Relaxed surfaces of CsDySb2Te5 (Pnma)

Miller indices refer to the conventional cell with roughly a = 13.2 Å, b = 4.3 Å, c = 22.9 Å. A slab's termination, or an adsorbate's site, needn't be the most stable one. Unless it was free, the lattice is the bulk crystal's, which may come from another functional.

A (001) slab (4 Cs, 4 Dy, 8 Sb and 20 Te atoms), relaxed in r2SCAN+rVV10:
36
Lattice="4.3614 0 0 0 13.3036 0 0 0 40.4209" pbc="T T F"
Te 3.271 2.68 8.362
Sb 1.09 4.199 9.53
Te 3.271 6.525 10.681
Cs 3.271 0.085 11.272
Te 1.09 2.98 12.093
Sb 1.09 8.192 12.236
Dy 3.271 4.86 13.144
Te 3.271 10.083 13.08
Te 1.09 6.538 14.512
Te 1.09 13.221 14.585
Dy 3.271 11.459 15.811
Te 3.271 3.455 15.901
Sb 1.09 1.708 16.859
Te 1.09 9.64 17.03
Cs 3.271 6.675 17.891
Te 3.271 13.182 18.328
Sb 1.09 11.118 19.496
Te 1.09 3.744 19.618
Te 3.271 9.559 20.803
Sb 3.271 2.186 20.925
Te 1.09 0.121 22.093
Cs 1.09 6.629 22.529
Te 3.271 3.664 23.391
Sb 3.271 11.596 23.562
Te 1.09 9.848 24.52
Dy 1.09 1.845 24.61
Te 3.271 0.083 25.836
Te 3.271 6.766 25.909
Te 1.09 3.221 27.341
Dy 1.09 8.443 27.277
Sb 3.271 5.111 28.185
Te 3.271 10.324 28.328
Cs 1.09 13.218 29.149
Te 1.09 6.779 29.74
Sb 3.271 9.105 30.891
Te 1.09 10.624 32.059

A (101) slab (4 Cs, 4 Dy, 8 Sb and 20 Te atoms), relaxed in r2SCAN+rVV10 with the first 14 atoms held:
36
Lattice="4.3614 0 0 0 26.3811 0 0 0 26.6392" pbc="T T F"
Te 1.09 1.896 11.735
Sb 1.09 4.768 11.757
Te 3.271 21.211 12.271
Te 1.09 8.151 12.494
Te 1.09 14.218 12.549
Dy 1.09 11.162 12.726
Sb 1.09 23.426 13.066
Sb 3.271 15.919 13.573
Dy 3.271 1.801 13.913
Te 3.271 4.813 14.145
Te 3.271 25.127 14.091
Te 1.09 18.133 14.368
Sb 3.271 8.195 14.882
Te 3.271 11.067 14.904
Te 1.09 8.534 8.048
Te 1.09 20.282 8.512
Cs 1.09 13.79 8.872
Cs 3.271 1.12 8.96
Dy 3.271 22.244 9.556
Te 3.271 5.167 9.719
Sb 3.271 8.314 9.933
Te 1.09 24.317 9.901
Te 3.271 11.406 10.627
Te 3.271 17.073 10.699
Sb 1.09 19.096 11.108
Sb 3.271 20.249 15.531
Te 1.09 22.272 15.94
Te 1.09 1.558 16.012
Sb 1.09 4.649 16.706
Te 3.271 15.028 16.738
Te 1.09 7.797 16.92
Dy 1.09 17.101 17.083
Cs 1.09 11.843 17.68
Cs 3.271 25.555 17.767
Te 3.271 19.063 18.128
Te 3.271 4.43 18.591

A (100) slab (4 Cs, 4 Dy, 8 Sb and 20 Te atoms), relaxed in r2SCAN+rVV10 with the first 12 atoms held:
36
Lattice="4.3614 0 0 0 22.781 0 0 0 29.6685" pbc="T T F"
Sb 1.09 10.699 12.621
Dy 3.271 7.05 12.987
Sb 3.271 14.76 13.16
Te 1.09 5.751 14.706
Te 3.271 9.533 14.705
Cs 3.271 2.387 14.827
Cs 1.09 20.394 14.842
Te 1.09 13.248 14.963
Te 3.271 17.03 14.963
Sb 1.09 8.021 16.508
Dy 1.09 15.732 16.682
Sb 3.271 12.082 17.048
Te 3.271 17.034 8.2
Te 1.09 21.069 8.257
Cs 1.09 13.936 8.393
Dy 1.09 18.351 9.717
Sb 3.271 21.901 10.055
Sb 1.09 2.547 10.515
Te 1.09 8.223 11.141
Te 3.271 12.122 11.166
Te 3.271 4.216 11.396
Te 1.09 15.816 11.508
Te 3.271 19.619 11.668
Te 1.09 0.475 12.295
Te 3.271 22.306 17.373
Te 1.09 3.162 18
Te 3.271 6.965 18.161
Te 1.09 18.565 18.272
Te 1.09 10.659 18.502
Te 3.271 14.558 18.528
Sb 3.271 20.234 19.153
Sb 1.09 0.88 19.614
Dy 3.271 4.43 19.951
Cs 3.271 8.845 21.276
Te 3.271 1.712 21.412
Te 1.09 5.747 21.469
